Relaxed structures from a DFT study of WSi2 (I4/mmm); C11b structure, in uniaxial strain normal to (100)

They can include metastable forms, forms that only their symmetry keeps from distorting, and reference structures, such as a clean host or a free molecule. Many lattices were held, and may come from another functional.

The crystal (WSi2), relaxed in r2SCAN with its uniaxial tensile strain held at 1.2% and no other strain:
{"group": "Immm", "cell": {"a": 3.211, "b": 3.249, "c": 7.8}, "sites": [["Si", "4i", 0, 0, 0.335], ["W", "2a", 0, 0, 0]]}

The crystal (WSi2), relaxed in r2SCAN with its uniaxial tensile strain held at 3% and no other strain:
{"group": "Immm", "cell": {"a": 3.211, "b": 3.307, "c": 7.8}, "sites": [["Si", "4i", 0, 0, 0.3353], ["W", "2a", 0, 0, 0]]}

The crystal (WSi2), relaxed in r2SCAN with its uniaxial tensile strain held at 6% and no other strain:
{"group": "Immm", "cell": {"a": 3.211, "b": 3.403, "c": 7.8}, "sites": [["Si", "4i", 0, 0, 0.3357], ["W", "2a", 0, 0, 0]]}

The crystal (WSi2), relaxed in r2SCAN with its uniaxial tensile strain held at 9% and no other strain:
{"group": "Immm", "cell": {"a": 3.211, "b": 3.5, "c": 7.8}, "sites": [["Si", "4i", 0, 0, 0.3362], ["W", "2a", 0, 0, 0]]}

The crystal (WSi2), relaxed in r2SCAN with its uniaxial tensile strain held at 12% and no other strain:
{"group": "Immm", "cell": {"a": 3.211, "b": 3.596, "c": 7.8}, "sites": [["Si", "4i", 0, 0, 0.3368], ["W", "2a", 0, 0, 0]]}

The crystal (WSi2), relaxed in r2SCAN with its uniaxial tensile strain held at 15% and no other strain:
{"group": "Immm", "cell": {"a": 3.211, "b": 3.692, "c": 7.8}, "sites": [["Si", "4i", 0, 0, 0.3371], ["W", "2a", 0, 0, 0]]}

The crystal (WSi2), relaxed in r2SCAN with its uniaxial tensile strain held at 18% and no other strain:
{"group": "Immm", "cell": {"a": 3.211, "b": 3.789, "c": 7.8}, "sites": [["Si", "4i", 0, 0, 0.3376], ["W", "2a", 0, 0, 0]]}

The crystal (WSi2), relaxed in r2SCAN with its uniaxial tensile strain held at 24% and no other strain:
{"group": "Immm", "cell": {"a": 3.211, "b": 3.981, "c": 7.8}, "sites": [["Si", "4i", 0, 0, 0.339], ["W", "2a", 0, 0, 0]]}

The crystal (WSi2), relaxed in r2SCAN with its uniaxial tensile strain held at 27% and no other strain:
{"group": "Immm", "cell": {"a": 3.211, "b": 4.077, "c": 7.8}, "sites": [["Si", "4i", 0, 0, 0.3399], ["W", "2a", 0, 0, 0]]}

The crystal (WSi2), relaxed in r2SCAN with its uniaxial tensile strain held at 21% and no other strain:
{"group": "Immm", "cell": {"a": 3.211, "b": 3.885, "c": 7.8}, "sites": [["Si", "4i", 0, 0, 0.3383], ["W", "2a", 0, 0, 0]]}

The crystal (WSi2), relaxed in PBEsol with its uniaxial tensile strain held at 1.2% and no other strain:
{"group": "Immm", "cell": {"a": 3.203, "b": 3.242, "c": 7.816}, "sites": [["Si", "4i", 0, 0, 0.3347], ["W", "2a", 0, 0, 0]]}

The crystal (WSi2), relaxed in PBEsol with its uniaxial tensile strain held at 3% and no other strain:
{"group": "Immm", "cell": {"a": 3.203, "b": 3.3, "c": 7.816}, "sites": [["Si", "4i", 0, 0, 0.335], ["W", "2a", 0, 0, 0]]}

The crystal (WSi2), relaxed in PBEsol with its uniaxial tensile strain held at 6% and no other strain:
{"group": "Immm", "cell": {"a": 3.203, "b": 3.396, "c": 7.816}, "sites": [["Si", "4i", 0, 0, 0.3353], ["W", "2a", 0, 0, 0]]}

The crystal (WSi2), relaxed in PBEsol with its uniaxial tensile strain held at 9% and no other strain:
{"group": "Immm", "cell": {"a": 3.203, "b": 3.492, "c": 7.816}, "sites": [["Si", "4i", 0, 0, 0.3357], ["W", "2a", 0, 0, 0]]}

The crystal (WSi2), relaxed in PBEsol with its uniaxial tensile strain held at 12% and no other strain:
{"group": "Immm", "cell": {"a": 3.203, "b": 3.588, "c": 7.816}, "sites": [["Si", "4i", 0, 0, 0.3362], ["W", "2a", 0, 0, 0]]}

The crystal (WSi2), relaxed in PBEsol with its uniaxial tensile strain held at 15% and no other strain:
{"group": "Immm", "cell": {"a": 3.203, "b": 3.684, "c": 7.816}, "sites": [["Si", "4i", 0, 0, 0.3366], ["W", "2a", 0, 0, 0]]}

The crystal (WSi2), relaxed in PBEsol with its uniaxial tensile strain held at 18% and no other strain:
{"group": "Immm", "cell": {"a": 3.203, "b": 3.78, "c": 7.816}, "sites": [["Si", "4i", 0, 0, 0.3371], ["W", "2a", 0, 0, 0]]}

The crystal (WSi2), relaxed in PBEsol with its uniaxial tensile strain held at 24% and no other strain:
{"group": "Immm", "cell": {"a": 3.203, "b": 3.972, "c": 7.816}, "sites": [["Si", "4i", 0, 0, 0.3387], ["W", "2a", 0, 0, 0]]}

The crystal (WSi2), relaxed in PBEsol with its uniaxial tensile strain held at 27% and no other strain:
{"group": "Immm", "cell": {"a": 3.203, "b": 4.068, "c": 7.816}, "sites": [["Si", "4i", 0, 0, 0.3395], ["W", "2a", 0, 0, 0]]}

The crystal (WSi2), relaxed in PBEsol with its uniaxial tensile strain held at 30% and no other strain:
{"group": "Immm", "cell": {"a": 3.203, "b": 4.164, "c": 7.816}, "sites": [["Si", "4i", 0, 0, 0.3398], ["W", "2a", 0, 0, 0]]}

The crystal (WSi2), relaxed in PBEsol with its uniaxial tensile strain held at 21% and no other strain:
{"group": "Immm", "cell": {"a": 3.203, "b": 3.876, "c": 7.816}, "sites": [["Si", "4i", 0, 0, 0.3379], ["W", "2a", 0, 0, 0]]}

The crystal (WSi2), relaxed in RPBE with its uniaxial tensile strain held at 1.2% and no other strain:
{"group": "Immm", "cell": {"a": 3.241, "b": 3.28, "c": 7.89}, "sites": [["Si", "4i", 0, 0, 0.3347], ["W", "2a", 0, 0, 0]]}

The crystal (WSi2), relaxed in RPBE with its uniaxial tensile strain held at 3% and no other strain:
{"group": "Immm", "cell": {"a": 3.241, "b": 3.338, "c": 7.89}, "sites": [["Si", "4i", 0, 0, 0.335], ["W", "2a", 0, 0, 0]]}

The crystal (WSi2), relaxed in RPBE with its uniaxial tensile strain held at 6% and no other strain:
{"group": "Immm", "cell": {"a": 3.241, "b": 3.435, "c": 7.89}, "sites": [["Si", "4i", 0, 0, 0.3354], ["W", "2a", 0, 0, 0]]}

The crystal (WSi2), relaxed in RPBE with its uniaxial tensile strain held at 9% and no other strain:
{"group": "Immm", "cell": {"a": 3.241, "b": 3.533, "c": 7.89}, "sites": [["Si", "4i", 0, 0, 0.3359], ["W", "2a", 0, 0, 0]]}

The crystal (WSi2), relaxed in RPBE with its uniaxial tensile strain held at 12% and no other strain:
{"group": "Immm", "cell": {"a": 3.241, "b": 3.63, "c": 7.89}, "sites": [["Si", "4i", 0, 0, 0.3364], ["W", "2a", 0, 0, 0]]}

The crystal (WSi2), relaxed in RPBE with its uniaxial tensile strain held at 15% and no other strain:
{"group": "Immm", "cell": {"a": 3.241, "b": 3.727, "c": 7.89}, "sites": [["Si", "4i", 0, 0, 0.3367], ["W", "2a", 0, 0, 0]]}

The crystal (WSi2), relaxed in RPBE with its uniaxial tensile strain held at 18% and no other strain:
{"group": "Immm", "cell": {"a": 3.241, "b": 3.824, "c": 7.89}, "sites": [["Si", "4i", 0, 0, 0.3372], ["W", "2a", 0, 0, 0]]}

The crystal (WSi2), relaxed in RPBE with its uniaxial tensile strain held at 24% and no other strain:
{"group": "Immm", "cell": {"a": 3.241, "b": 4.019, "c": 7.89}, "sites": [["Si", "4i", 0, 0, 0.3387], ["W", "2a", 0, 0, 0]]}

The crystal (WSi2), relaxed in RPBE with its uniaxial tensile strain held at 27% and no other strain:
{"group": "Immm", "cell": {"a": 3.241, "b": 4.116, "c": 7.89}, "sites": [["Si", "4i", 0, 0, 0.3396], ["W", "2a", 0, 0, 0]]}

The crystal (WSi2), relaxed in RPBE with its uniaxial tensile strain held at 21% and no other strain:
{"group": "Immm", "cell": {"a": 3.241, "b": 3.921, "c": 7.89}, "sites": [["Si", "4i", 0, 0, 0.338], ["W", "2a", 0, 0, 0]]}
